Relaxed surfaces of Ti4TaMo (C2/m)

Miller indices refer to the conventional cell with roughly a = 9.7 Å, b = 4.5 Å, c = 5.6 Å, beta = 124.8°. A slab's termination, or an adsorbate's site, needn't be the most stable one. Unless it was free, the lattice is the bulk crystal's, which may come from another functional.

A (010) slab (8 Mo, 8 Ta and 32 Ti atoms), relaxed in RPBE:
48
Lattice="9.7661 0 0 -3.2907 9.2857 0 0 0 21.8016" pbc="T T F"
Ti 4.057 1.615 7.435
Ti -0.819 3.028 7.435
Ti 7.294 6.258 7.435
Ti 2.419 7.67 7.435
Ta 0 0 7.623
Ti 7.076 0.871 7.635
Mo 1.619 2.321 7.639
Ti 5.928 3.772 7.635
Ta 3.238 4.643 7.623
Ti 0.547 5.514 7.635
Mo 4.857 6.964 7.639
Ti -0.6 8.415 7.635
Ta 4.883 0 9.596
Ta -1.645 4.643 9.596
Ti 9.064 1.532 9.748
Mo 6.502 2.321 9.701
Ti 3.94 3.111 9.748
Ti 2.536 6.175 9.748
Mo -0.027 6.964 9.701
Ti -2.589 7.753 9.748
Ti 2.132 0.878 9.788
Ti 1.105 3.765 9.788
Ti 5.37 5.521 9.788
Ti 4.343 8.407 9.788
Ti 7.015 0.878 12.014
Ti 5.988 3.765 12.014
Ti 0.487 5.521 12.014
Ti -0.54 8.407 12.014
Ti 4.181 1.532 12.054
Mo 1.619 2.321 12.101
Ti -0.943 3.111 12.054
Ti 7.419 6.175 12.054
Mo 4.857 6.964 12.101
Ti 2.294 7.753 12.054
Ta 0 0 12.206
Ta 3.238 4.643 12.206
Ta 4.883 0 14.178
Ti 2.193 0.871 14.167
Mo 6.502 2.321 14.162
Ti 1.045 3.772 14.167
Ta -1.645 4.643 14.178
Ti 5.43 5.514 14.167
Mo -0.027 6.964 14.162
Ti 4.283 8.415 14.167
Ti 8.94 1.615 14.366
Ti 4.064 3.028 14.366
Ti 2.411 6.258 14.366
Ti -2.464 7.67 14.366

A (010) slab with O added as an adsorbate (8 Mo, 1 O, 8 Ta and 32 Ti atoms), relaxed in RPBE with the first 24 atoms held:
49
Lattice="9.7661 0 0 -3.2907 9.2857 0 0 0 21.8016" pbc="T T F"
Ti 4.057 1.615 6.185
Ti -0.819 3.028 6.185
Ti 7.294 6.258 6.185
Ti 2.419 7.67 6.185
Ta 0 0 6.373
Ti 7.076 0.871 6.385
Mo 1.619 2.321 6.389
Ti 5.928 3.772 6.385
Ta 3.238 4.643 6.373
Ti 0.547 5.514 6.385
Mo 4.857 6.964 6.389
Ti -0.6 8.415 6.385
Ta 4.883 0 8.346
Ta -1.645 4.643 8.346
Ti 2.132 0.878 8.538
Ti 9.064 1.532 8.498
Mo 6.502 2.321 8.451
Ti 3.94 3.111 8.498
Ti 1.105 3.765 8.538
Ti 5.37 5.521 8.538
Ti 2.536 6.175 8.498
Mo -0.027 6.964 8.451
Ti -2.589 7.753 8.498
Ti 4.343 8.407 8.538
Ti 5.99 3.765 10.737
Ti 7.008 0.881 10.775
Ti 4.187 1.518 10.793
Mo 1.621 2.324 10.824
Ti -0.923 3.107 10.816
Ti 0.505 5.52 10.786
Ti 7.431 6.175 10.771
Mo 4.859 6.961 10.835
Ti 2.291 7.763 10.792
Ti -0.541 8.403 10.772
Ta 3.249 4.649 10.966
Ta 6.472 9.281 10.979
Ta 4.895 0 12.947
Mo 6.429 2.35 12.911
Ta -1.632 4.675 12.903
Ti 5.465 5.496 12.896
Mo -0.012 6.971 12.916
Ti 4.267 8.392 12.9
Ti 2.088 0.923 13.004
Ti 1.032 3.731 13.004
Ti 4.116 3.025 13.088
Ti 2.427 6.272 13.117
Ti -2.452 7.636 13.098
Ti 8.943 1.615 13.2
O 0.906 2.052 14.058

A (010) slab with O added as an adsorbate (8 Mo, 1 O, 8 Ta and 32 Ti atoms), relaxed in RPBE with the first 24 atoms held:
49
Lattice="9.7661 0 0 -3.2907 9.2857 0 0 0 21.8016" pbc="T T F"
Ti 4.057 1.615 6.185
Ti -0.819 3.028 6.185
Ti 7.294 6.258 6.185
Ti 2.419 7.67 6.185
Ta 0 0 6.373
Ti 7.076 0.871 6.385
Mo 1.619 2.321 6.389
Ti 5.928 3.772 6.385
Ta 3.238 4.643 6.373
Ti 0.547 5.514 6.385
Mo 4.857 6.964 6.389
Ti -0.6 8.415 6.385
Ta 4.883 0 8.346
Ta -1.645 4.643 8.346
Ti 2.132 0.878 8.538
Ti 9.064 1.532 8.498
Mo 6.502 2.321 8.451
Ti 3.94 3.111 8.498
Ti 1.105 3.765 8.538
Ti 5.37 5.521 8.538
Ti 2.536 6.175 8.498
Mo -0.027 6.964 8.451
Ti -2.589 7.753 8.498
Ti 4.343 8.407 8.538
Ti 7.019 0.894 10.76
Ti 4.178 1.523 10.783
Ti -0.94 3.12 10.783
Ti 5.985 3.749 10.76
Ti 0.488 5.526 10.765
Ti 7.413 6.165 10.803
Mo 4.857 6.964 10.801
Ti 2.3 7.764 10.803
Ti -0.541 8.402 10.765
Mo 1.619 2.321 10.852
Ta 0.007 0.001 10.977
Ta 3.23 4.642 10.977
Ta 4.878 0.016 12.931
Ti 2.204 0.852 12.919
Mo 6.502 2.321 12.909
Ti 1.034 3.791 12.919
Ta -1.641 4.627 12.931
Mo -0.027 6.964 12.935
Ti 5.396 5.533 12.973
Ti 4.317 8.396 12.973
Ti 8.945 1.654 13.113
Ti 4.059 2.989 13.113
Ti 2.407 6.295 13.13
Ti -2.46 7.634 13.13
O 4.857 6.964 14.099
